Relaxed structures from a DFT study of these cases:
- tetrakis(dimethylamido)zirconium adsorbed on hydroxylated monoclinic ZrO2(-111), with 4.5 bridging OH per nm²
- the reaction O-H* + Zr(NMe2)4 → O-Zr(NMe2)3* + HNMe2 (Zr(NMe2)4 = tetrakis(dimethylamido)zirconium) on hydroxylated monoclinic ZrO2(-111), with 4.5 bridging OH per nm²
- the reaction Zr(NMe2)4 → Zr(NMe2)3* + NMe2* (with further changes of bonds; Zr(NMe2)4 = tetrakis(dimethylamido)zirconium) on hydroxylated monoclinic ZrO2(-111), with 4.5 bridging OH per nm²

They can include metastable forms and reference structures, such as a clean host or a free molecule. Learned potentials proposed many of the starting structures, and made any amorphous part.

A slab (C8H36N4O78Zr37), relaxed in r2SCAN+rVV10 with the first 45 atoms held:
163
Lattice="11.9703 0 0 -4.9808 11.1149 0 0 0 32.5" pbc="T T F"
H 0.136 2.003 6.001
H 6.455 5.707 6.001
H 0.808 9.414 6
H 7.439 2.71 6.131
H 1.79 6.416 6.131
H -3.862 10.115 6.135
O -0.314 2.757 6.399
O 6.005 6.461 6.4
O 0.357 10.167 6.4
O 7.946 3.331 6.665
O 2.297 7.037 6.664
O -3.355 10.739 6.665
O 10.665 0.424 7.316
O 5.014 4.129 7.315
O -0.636 7.834 7.316
O 4.15 0.677 7.63
O 8.146 0.699 7.563
Zr 9.684 2.355 7.648
O -1.501 4.382 7.631
O 2.496 4.404 7.561
Zr 4.033 6.059 7.648
O -3.154 8.109 7.562
O 4.819 8.087 7.63
Zr -1.617 9.764 7.648
Zr 3.741 2.632 8.046
Zr -1.91 6.337 8.046
Zr 4.411 10.042 8.046
Zr 6.226 0.108 8.101
Zr 0.575 3.813 8.1
Zr 6.894 7.518 8.101
O 1.75 2.014 8.175
O 8.07 5.719 8.178
O 2.42 9.424 8.178
Zr 0.501 0.4 8.405
Zr 6.821 4.106 8.405
Zr 1.17 7.811 8.405
O 5.89 2.14 8.743
O 0.24 5.845 8.743
O 6.559 9.55 8.743
O -0.659 2.231 9.026
O 5.661 5.936 9.027
O 0.01 9.641 9.027
O 8.57 3.07 9.241
O 2.919 6.775 9.241
O -2.731 10.48 9.24
O 3.798 3.012 9.976
O -1.863 6.693 9.989
O 4.464 10.432 10.002
O 6.694 0.186 10.319
O 1.022 3.899 10.306
O 7.352 7.596 10.339
O 0.242 0.316 10.543
O 6.569 4.017 10.542
O 0.916 7.728 10.543
Zr 5.579 2.021 10.841
Zr -0.093 5.731 10.836
Zr 6.197 9.466 10.897
O 4.251 0.468 11.021
O 4.915 7.873 11.027
O -1.399 4.162 11.091
Zr -0.27 2.33 11.168
Zr 6.043 6.034 11.162
Zr 2.971 7.26 11.249
Zr 0.397 9.753 11.152
Zr -2.678 10.966 11.242
Zr 8.616 3.519 11.286
O 9.753 1.728 11.429
O 4.086 5.439 11.395
O -1.569 9.135 11.39
Zr 8.458 0.157 11.637
Zr 2.776 3.87 11.559
Zr -2.881 7.575 11.577
O 1.788 1.878 11.857
O 8.112 5.53 11.921
O 2.468 9.291 11.889
O 7.307 1.987 12.1
O 1.64 5.698 12.102
O -3.995 9.42 12.121
O 4.545 2.927 12.402
O -1.097 6.618 12.421
O 5.222 10.319 12.507
O -0.234 2.726 13.219
O 6.084 6.495 13.181
O 0.444 10.179 13.163
O 3.3 7.333 13.378
O -2.319 11.075 13.38
O 8.964 3.58 13.573
O 2.438 3.75 13.657
O -3.233 7.456 13.664
O 8.137 0.086 13.77
Zr 1.538 1.762 14.009
Zr 7.821 5.475 14.038
Zr 2.181 9.18 13.997
O 0.262 0.161 14.332
Zr 4.568 3.252 14.34
Zr 2.148 5.783 14.312
Zr -1.067 6.98 14.347
Zr -3.548 9.494 14.302
O 6.579 3.865 14.385
O 0.952 7.577 14.386
Zr 7.686 2.043 14.466
O 5.736 1.413 14.578
Zr 5.26 10.689 14.599
Zr -0.688 10.972 14.738
Zr -1.223 3.648 14.791
O 0.178 5.197 14.787
O 4.185 5.217 14.752
Zr 4.97 7.247 14.761
O -1.475 8.904 14.752
O 6.503 8.874 14.821
O 3.972 9.115 15.032
O 3.307 1.791 15.132
O -2.346 5.516 15.108
O 9.71 1.574 15.25
O 0.483 2.555 15.695
O 1.007 9.961 15.747
O 6.702 6.342 15.751
O 3.059 6.805 16.045
O -2.495 10.554 16.008
H 7.196 7.035 16.201
H 0.648 9.176 16.176
H 2.099 0.214 16.427
H 2.631 7.572 16.44
H 0.868 2.884 16.511
H 7.892 4.411 16.745
N 7.483 2.318 16.769
O 10.112 3.562 16.824
H 5.424 1.818 16.968
H 6.212 4.012 17.017
H 7.313 9.726 17.013
N 5.418 10.668 17.025
H 0.357 0.393 17.073
H 6.532 0.463 17.189
C 7.241 3.689 17.228
H 9.893 4.401 17.233
H 5.259 8.58 17.338
C 6.407 1.528 17.375
H 3.728 9.455 17.409
C 6.828 10.619 17.427
Zr 9.619 1.608 17.571
C 4.783 9.521 17.667
H 0.011 3.945 17.978
H 7.382 3.768 18.318
H 6.37 1.699 18.454
H 6.938 10.569 18.514
H 1.254 2.865 18.659
N -0.744 2.174 18.849
C 0.222 3.248 18.788
H 4.89 9.561 18.758
H 2.619 10.335 18.875
N 8.574 1.049 19.296
H 0.244 3.83 19.725
C 2.773 11.039 19.691
H 6.758 0.247 20.031
H 0.587 1.008 20.018
C -0.442 1.403 20.043
H 9.138 2.913 20.118
H 10.844 0.562 20.158
C 8.502 2.054 20.345
H 7.471 2.415 20.486
H 3.229 10.49 20.53
H -0.513 2.024 20.95
H 8.832 1.646 21.313

A slab (C6H29N3O78Zr37), relaxed in r2SCAN+rVV10 with the first 45 atoms held:
153
Lattice="11.9703 0 0 -4.9808 11.1149 0 0 0 32.5" pbc="T T F"
H 0.136 2.003 6.001
H 6.455 5.707 6.001
H 0.808 9.414 6
H 7.439 2.71 6.131
H 1.79 6.416 6.131
H -3.862 10.115 6.135
O -0.314 2.757 6.399
O 6.005 6.461 6.4
O 0.357 10.167 6.4
O 7.946 3.331 6.665
O 2.297 7.037 6.664
O -3.355 10.739 6.665
O 10.665 0.424 7.316
O 5.014 4.129 7.315
O -0.636 7.834 7.316
O 4.15 0.677 7.63
O 8.146 0.699 7.563
Zr 9.684 2.355 7.648
O -1.501 4.382 7.631
O 2.496 4.404 7.561
Zr 4.033 6.059 7.648
O -3.154 8.109 7.562
O 4.819 8.087 7.63
Zr -1.617 9.764 7.648
Zr 3.741 2.632 8.046
Zr -1.91 6.337 8.046
Zr 4.411 10.042 8.046
Zr 6.226 0.108 8.101
Zr 0.575 3.813 8.1
Zr 6.894 7.518 8.101
O 1.75 2.014 8.175
O 8.07 5.719 8.178
O 2.42 9.424 8.178
Zr 0.501 0.4 8.405
Zr 6.821 4.106 8.405
Zr 1.17 7.811 8.405
O 5.89 2.14 8.743
O 0.24 5.845 8.743
O 6.559 9.55 8.743
O -0.659 2.231 9.026
O 5.661 5.936 9.027
O 0.01 9.641 9.027
O 8.57 3.07 9.241
O 2.919 6.775 9.241
O -2.731 10.48 9.24
O 3.791 3.006 9.978
O -1.864 6.691 9.994
O 4.469 10.427 9.996
O 6.688 0.184 10.316
O 1.02 3.902 10.308
O 7.356 7.594 10.338
O 0.243 0.315 10.547
O 6.57 4.02 10.541
O 0.914 7.726 10.544
Zr 5.566 2.023 10.839
Zr -0.094 5.734 10.84
Zr 6.213 9.456 10.885
O 4.251 0.469 11.043
O 4.918 7.875 11.028
O -1.405 4.166 11.079
Zr -0.273 2.335 11.168
Zr 6.041 6.037 11.162
Zr 0.394 9.747 11.159
Zr -2.68 10.957 11.248
Zr 8.616 3.529 11.287
Zr 2.969 7.264 11.253
O 9.751 1.731 11.437
O 4.081 5.446 11.385
O -1.573 9.128 11.385
Zr 8.458 0.148 11.609
Zr 2.776 3.878 11.563
Zr -2.879 7.565 11.593
O 1.791 1.876 11.859
O 8.103 5.537 11.925
O 2.464 9.291 11.893
O 7.296 1.982 12.09
O 1.64 5.698 12.106
O -3.995 9.407 12.128
O 4.565 2.984 12.396
O -1.091 6.617 12.44
O 5.234 10.313 12.484
O -0.217 2.78 13.207
O 6.084 6.478 13.191
O 0.412 10.129 13.176
O 3.316 7.33 13.381
O -2.332 11.065 13.387
O 8.906 3.591 13.545
O 8.154 0.071 13.726
O 2.441 3.747 13.666
O -3.235 7.439 13.688
Zr 1.53 1.758 13.996
Zr 2.161 9.184 14.014
Zr 7.815 5.466 14.053
Zr 4.548 3.237 14.349
Zr 2.152 5.791 14.319
Zr -3.553 9.477 14.323
O 0.258 0.174 14.352
O 5.659 1.414 14.441
Zr 7.632 2.001 14.379
Zr -1.052 6.978 14.372
O 0.95 7.583 14.359
Zr 5.266 10.668 14.541
O 6.581 3.844 14.582
Zr -1.234 3.641 14.805
O 4.176 5.213 14.791
Zr 4.965 7.256 14.764
O -1.482 8.905 14.764
O 6.484 8.871 14.789
Zr -0.703 10.946 14.759
O 0.209 5.199 14.854
O 3.966 9.129 15.035
O 9.823 1.66 15.093
O -2.321 5.464 15.065
O 3.286 1.783 15.152
O 0.521 2.595 15.725
O 1.094 10.112 15.737
O 6.655 6.304 15.783
O 3.037 6.828 16.047
O -2.573 10.541 16.019
H 1.595 10.851 16.127
H 1.074 3.212 16.212
H 6.35 5.515 16.246
H 2.001 0.214 16.395
O 7.538 1.541 16.41
H 2.572 7.583 16.425
H 8.121 4.16 16.952
N 5.292 10.733 16.966
H 0.059 0.789 17.064
Zr 9.27 1.542 17.224
N 10.154 3.571 17.16
H 7.314 10.174 17.308
H 9.195 5.463 17.439
H 3.653 9.489 17.435
H 5.224 8.673 17.475
C 6.623 11 17.517
C 8.998 4.394 17.563
C 4.702 9.616 17.701
H -0.253 4.867 17.806
H 0.069 3.136 18.029
C -0.709 3.899 18.063
H 11.571 0.008 18.61
H 8.736 4.202 18.612
H 4.772 9.783 18.784
H 6.922 1.134 18.966
H -1.062 3.968 19.099
N 8.986 1.415 19.288
C 7.642 1.176 19.788
H 10.936 1.684 20.03
H 7.578 0.227 20.342
C 9.922 1.487 20.386
H 7.32 1.973 20.475
H 9.949 0.551 20.965
H 9.66 2.289 21.093

A slab (C6H29N3O78Zr37), relaxed in r2SCAN+rVV10 with the first 45 atoms held:
153
Lattice="11.9703 0 0 -4.9808 11.1149 0 0 0 32.5" pbc="T T F"
H 0.136 2.003 6.001
H 6.455 5.707 6.001
H 0.808 9.414 6
H 7.439 2.71 6.131
H 1.79 6.416 6.131
H -3.862 10.115 6.135
O -0.314 2.757 6.399
O 6.005 6.461 6.4
O 0.357 10.167 6.4
O 7.946 3.331 6.665
O 2.297 7.037 6.664
O -3.355 10.739 6.665
O 10.665 0.424 7.316
O 5.014 4.129 7.315
O -0.636 7.834 7.316
O 4.15 0.677 7.63
O 8.146 0.699 7.563
Zr 9.684 2.355 7.648
O -1.501 4.382 7.631
O 2.496 4.404 7.561
Zr 4.033 6.059 7.648
O -3.154 8.109 7.562
O 4.819 8.087 7.63
Zr -1.617 9.764 7.648
Zr 3.741 2.632 8.046
Zr -1.91 6.337 8.046
Zr 4.411 10.042 8.046
Zr 6.226 0.108 8.101
Zr 0.575 3.813 8.1
Zr 6.894 7.518 8.101
O 1.75 2.014 8.175
O 8.07 5.719 8.178
O 2.42 9.424 8.178
Zr 0.501 0.4 8.405
Zr 6.821 4.106 8.405
Zr 1.17 7.811 8.405
O 5.89 2.14 8.743
O 0.24 5.845 8.743
O 6.559 9.55 8.743
O -0.659 2.231 9.026
O 5.661 5.936 9.027
O 0.01 9.641 9.027
O 8.57 3.07 9.241
O 2.919 6.775 9.241
O -2.731 10.48 9.24
O 3.791 3.007 9.978
O -1.864 6.692 9.994
O 4.47 10.427 9.996
O 6.688 0.183 10.316
O 1.02 3.902 10.308
O 7.356 7.594 10.338
O 0.243 0.315 10.547
O 6.57 4.02 10.541
O 0.914 7.726 10.544
Zr 5.567 2.023 10.839
Zr -0.094 5.734 10.84
Zr 6.213 9.456 10.885
O 4.251 0.469 11.043
O 4.918 7.875 11.027
O -1.405 4.166 11.079
Zr -0.272 2.336 11.167
Zr 6.041 6.036 11.162
Zr 0.395 9.747 11.16
Zr -2.68 10.957 11.248
Zr 8.616 3.529 11.287
Zr 2.97 7.265 11.253
O 9.751 1.731 11.436
O 4.081 5.447 11.385
O -1.573 9.128 11.384
Zr 8.458 0.148 11.61
Zr 2.776 3.878 11.562
Zr -2.879 7.565 11.593
O 1.791 1.876 11.858
O 8.103 5.536 11.926
O 2.464 9.291 11.893
O 7.296 1.982 12.09
O 1.641 5.698 12.106
O -3.995 9.407 12.128
O 4.566 2.984 12.396
O -1.091 6.616 12.44
O 5.234 10.314 12.484
O -0.217 2.78 13.206
O 6.083 6.478 13.191
O 0.413 10.13 13.176
O 3.316 7.33 13.381
O -2.331 11.065 13.387
O 8.907 3.591 13.546
O 8.155 0.071 13.727
O 2.442 3.747 13.665
O -3.234 7.439 13.688
Zr 1.531 1.758 13.995
Zr 2.162 9.184 14.014
Zr 7.815 5.466 14.053
Zr 4.548 3.238 14.349
Zr 2.152 5.791 14.319
Zr -3.554 9.477 14.323
O 0.259 0.174 14.352
O 5.66 1.414 14.442
Zr 7.632 2.001 14.381
Zr -1.053 6.978 14.372
O 0.949 7.583 14.358
Zr 5.266 10.668 14.543
O 6.582 3.844 14.583
Zr -1.234 3.641 14.805
O 4.176 5.213 14.792
Zr 4.965 7.256 14.764
O -1.482 8.905 14.765
O 6.484 8.87 14.788
Zr -0.703 10.946 14.759
O 0.209 5.199 14.852
O 3.966 9.128 15.037
O 9.824 1.66 15.095
O -2.321 5.464 15.066
O 3.287 1.783 15.152
O 0.523 2.598 15.724
O 1.094 10.111 15.737
O 6.655 6.304 15.783
O 3.034 6.827 16.048
O -2.574 10.542 16.019
H 1.596 10.851 16.126
H 1.076 3.215 16.212
H 6.35 5.516 16.247
H 2 0.215 16.394
O 7.539 1.538 16.41
H 2.567 7.582 16.424
H 0.049 0.814 17.048
H 8.128 4.165 16.95
N 5.296 10.733 16.96
Zr 9.272 1.542 17.225
N 10.159 3.57 17.161
H 7.322 10.207 17.331
H 9.205 5.464 17.441
H 3.676 9.467 17.438
H 5.26 8.675 17.473
C 6.619 11.029 17.516
C 9.004 4.396 17.564
C 4.724 9.611 17.7
H -0.237 4.864 17.788
H 0.072 3.133 18.035
C -0.7 3.903 18.059
H 11.556 0.058 18.606
H 8.74 4.203 18.613
H 4.797 9.781 18.782
H 6.952 0.998 18.95
H -1.052 3.988 19.094
N 8.995 1.398 19.288
C 7.664 1.076 19.777
H 10.926 1.759 20.041
H 7.653 0.12 20.322
C 9.921 1.51 20.391
H 7.289 1.847 20.468
H 9.991 0.573 20.966
H 9.615 2.295 21.1

A slab (H12O78Zr36), relaxed in r2SCAN+rVV10 with the first 45 atoms held:
126
Lattice="11.9703 0 0 -4.9808 11.1149 0 0 0 32.5" pbc="T T F"
H 0.136 2.003 6.001
H 6.455 5.707 6.001
H 0.808 9.414 6
H 7.439 2.71 6.131
H 1.79 6.416 6.131
H -3.862 10.115 6.135
O -0.314 2.757 6.399
O 6.005 6.461 6.4
O 0.357 10.167 6.4
O 7.946 3.331 6.665
O 2.297 7.037 6.664
O -3.355 10.739 6.665
O 10.665 0.424 7.316
O 5.014 4.129 7.315
O -0.636 7.834 7.316
O 4.15 0.677 7.63
O 8.146 0.699 7.563
Zr 9.684 2.355 7.648
O -1.501 4.382 7.631
O 2.496 4.404 7.561
Zr 4.033 6.059 7.648
O -3.154 8.109 7.562
O 4.819 8.087 7.63
Zr -1.617 9.764 7.648
Zr 3.741 2.632 8.046
Zr -1.91 6.337 8.046
Zr 4.411 10.042 8.046
Zr 6.226 0.108 8.101
Zr 0.575 3.813 8.1
Zr 6.894 7.518 8.101
O 1.75 2.014 8.175
O 8.07 5.719 8.178
O 2.42 9.424 8.178
Zr 0.501 0.4 8.405
Zr 6.821 4.106 8.405
Zr 1.17 7.811 8.405
O 5.89 2.14 8.743
O 0.24 5.845 8.743
O 6.559 9.55 8.743
O -0.659 2.231 9.026
O 5.661 5.936 9.027
O 0.01 9.641 9.027
O 8.57 3.07 9.241
O 2.919 6.775 9.241
O -2.731 10.48 9.24
O 3.776 2.991 9.992
O -1.853 6.7 10.001
O 4.467 10.425 9.98
O 6.667 0.185 10.294
O 1.031 3.893 10.324
O 7.35 7.577 10.318
O 0.251 0.317 10.535
O 6.565 4.028 10.54
O 0.915 7.717 10.543
Zr 5.549 2.03 10.847
Zr -0.097 5.735 10.863
Zr 6.227 9.44 10.856
O 4.249 0.461 11.096
Zr -0.265 2.322 11.133
O -1.398 4.174 11.07
O 4.926 7.882 11.065
Zr 0.408 9.729 11.128
Zr 6.043 6.03 11.178
Zr 8.608 3.553 11.283
Zr 2.973 7.262 11.258
Zr -2.685 10.93 11.279
O 9.751 1.754 11.413
O 4.067 5.442 11.379
O -1.555 9.122 11.411
Zr 8.43 0.183 11.56
Zr 2.777 3.865 11.604
Zr -2.878 7.555 11.597
O 1.791 1.833 11.919
O 8.108 5.562 11.931
O 2.473 9.296 11.87
O 7.296 1.993 12.051
O 1.648 5.698 12.132
O -4.006 9.381 12.068
O 4.563 2.996 12.425
O 5.251 10.428 12.42
O -1.081 6.621 12.486
O 0.447 10.121 13.145
O -0.2 2.797 13.163
O 6.056 6.386 13.205
O 3.318 7.379 13.399
O 8.907 3.618 13.488
O -2.395 10.989 13.497
O 8.139 0.066 13.656
O 2.427 3.715 13.717
O -3.18 7.447 13.703
Zr 2.209 9.189 14.038
Zr 1.535 1.725 14.073
Zr 7.789 5.461 14.099
Zr 2.123 5.806 14.33
O 5.691 1.43 14.388
Zr 7.694 2.012 14.401
Zr 4.555 3.237 14.39
Zr -1.079 7.009 14.439
O 0.92 7.618 14.351
O 6.307 8.869 14.433
Zr -3.653 9.391 14.41
Zr 5.227 10.713 14.385
O 0.254 0.162 14.507
O 6.591 3.842 14.58
Zr -0.573 10.942 14.645
Zr -1.242 3.573 14.658
O 0.183 5.231 14.825
O 4.155 5.215 14.772
Zr 4.956 7.265 14.786
O 9.793 1.694 14.998
O -1.515 9.024 15.018
O -2.324 5.417 15.133
O 3.3 1.682 15.178
O 3.967 9.231 15.155
O 0.413 2.641 15.742
O 6.734 6.474 15.741
O 1.135 10.144 15.7
O 3.03 6.865 16.028
H 7.25 7.212 16.143
H 1.66 10.89 16.089
O 7.449 1.362 16.33
H 0.933 3.241 16.284
H 2.597 7.618 16.448
O -3.876 8.852 16.366
H 8.251 1.324 16.859
H -3.062 8.81 16.874

A slab (C8H36N4O78Zr37), relaxed in r2SCAN+rVV10 with the first 45 atoms held:
163
Lattice="11.9703 0 0 -4.9808 11.1149 0 0 0 32.5" pbc="T T F"
H 0.136 2.003 6.001
H 6.455 5.707 6.001
H 0.808 9.414 6
H 7.439 2.71 6.131
H 1.79 6.416 6.131
H -3.862 10.115 6.135
O -0.314 2.757 6.399
O 6.005 6.461 6.4
O 0.357 10.167 6.4
O 7.946 3.331 6.665
O 2.297 7.037 6.664
O -3.355 10.739 6.665
O 10.665 0.424 7.316
O 5.014 4.129 7.315
O -0.636 7.834 7.316
O 4.15 0.677 7.63
O 8.146 0.699 7.563
Zr 9.684 2.355 7.648
O -1.501 4.382 7.631
O 2.496 4.404 7.561
Zr 4.033 6.059 7.648
O -3.154 8.109 7.562
O 4.819 8.087 7.63
Zr -1.617 9.764 7.648
Zr 3.741 2.632 8.046
Zr -1.91 6.337 8.046
Zr 4.411 10.042 8.046
Zr 6.226 0.108 8.101
Zr 0.575 3.813 8.1
Zr 6.894 7.518 8.101
O 1.75 2.014 8.175
O 8.07 5.719 8.178
O 2.42 9.424 8.178
Zr 0.501 0.4 8.405
Zr 6.821 4.106 8.405
Zr 1.17 7.811 8.405
O 5.89 2.14 8.743
O 0.24 5.845 8.743
O 6.559 9.55 8.743
O -0.659 2.231 9.026
O 5.661 5.936 9.027
O 0.01 9.641 9.027
O 8.57 3.07 9.241
O 2.919 6.775 9.241
O -2.731 10.48 9.24
O 3.784 2.992 10.001
O -1.843 6.71 9.994
O 4.465 10.448 9.982
O 6.67 0.196 10.313
O 1.049 3.893 10.325
O 7.347 7.585 10.31
O 0.251 0.32 10.536
O 6.564 4.021 10.543
O 0.918 7.723 10.549
Zr 5.547 2.036 10.874
Zr -0.081 5.728 10.855
Zr 6.2 9.457 10.878
O -1.402 4.183 11.031
O 4.913 7.883 11.042
O 4.24 0.453 11.083
Zr -0.256 2.333 11.114
Zr 0.405 9.753 11.148
Zr 6.048 6.033 11.156
Zr 2.972 7.253 11.243
Zr 8.611 3.557 11.269
Zr -2.685 10.922 11.271
O 9.759 1.768 11.419
O 4.077 5.432 11.385
O -1.554 9.121 11.418
Zr 8.458 0.189 11.587
Zr 2.814 3.845 11.635
Zr -2.882 7.555 11.571
O 1.8 1.825 11.912
O 8.111 5.571 11.896
O 2.477 9.309 11.856
O 7.302 1.991 12.092
O 1.651 5.691 12.134
O -4.018 9.375 12.073
O 4.568 2.918 12.485
O -1.069 6.609 12.478
O 5.233 10.414 12.45
O -0.163 2.87 13.116
O 6.075 6.44 13.165
O 0.456 10.166 13.184
O 3.283 7.371 13.37
O 8.928 3.667 13.459
O -2.426 10.949 13.49
O 8.134 0.086 13.719
O -3.179 7.443 13.67
O 2.427 3.74 13.752
Zr 1.508 1.728 14.028
Zr 2.219 9.198 13.972
Zr 7.792 5.485 14.059
Zr 2.131 5.819 14.313
Zr 7.769 2.055 14.39
Zr -1.076 6.999 14.417
O 0.93 7.648 14.437
Zr -3.685 9.374 14.371
O 0.261 0.167 14.548
Zr 4.548 3.285 14.526
O 6.603 3.85 14.469
O 6.311 8.888 14.466
Zr 5.213 10.723 14.513
Zr -1.228 3.619 14.61
O 4.174 5.264 14.71
Zr 4.962 7.273 14.738
Zr -0.696 10.9 14.724
O 5.717 1.408 14.776
O 0.192 5.252 14.831
O 9.865 1.746 14.861
O -1.53 8.979 15.003
O 3.256 1.671 15.067
O -2.325 5.439 15.128
O 3.946 9.15 15.073
O 0.431 2.697 15.724
O 6.741 6.488 15.692
O 1.262 10.163 15.749
H 0.942 3.42 16.103
O 3.07 6.822 16.055
H 7.271 7.239 16.075
O -3.861 8.704 16.334
H 0.995 9.417 16.296
O 7.721 1.767 16.404
H 2.652 7.595 16.447
H -3.003 8.558 16.741
H 9.362 0.662 16.919
H 2.303 0.961 16.914
N 4.897 3.231 16.928
Zr 5.946 1.311 17.03
N 5.019 10.975 16.965
H -0.278 1.107 17.067
H 2.834 2.813 17.136
H 6.821 4.126 17.084
N -0.861 10.988 17.103
H 5.475 5.23 17.325
H 3.292 4.515 17.404
H -0.799 8.867 17.414
H 3.374 9.736 17.365
C 5.826 4.214 17.518
C 2.765 0.221 17.558
C 11.243 0.289 17.625
C 3.592 3.468 17.557
H -2.862 10.453 17.555
H 6.95 10.558 17.638
H 4.955 9.01 17.709
C 4.368 9.931 17.762
C -0.471 9.805 17.891
H 0.607 9.746 18.077
H 2.761 0.617 18.584
H 3.625 3.296 18.643
H 5.901 4.07 18.605
H 11.051 0.608 18.658
H 8.47 1.752 18.813
H 4.29 10.23 18.814
H -0.927 9.838 18.886
N 6.446 1.26 19.046
C 7.743 1.577 19.608
H 4.474 0.902 19.696
C 5.474 1.067 20.103
H 7.697 2.482 20.232
H 8.114 0.765 20.252
H 5.724 0.203 20.738
H 5.421 1.946 20.763
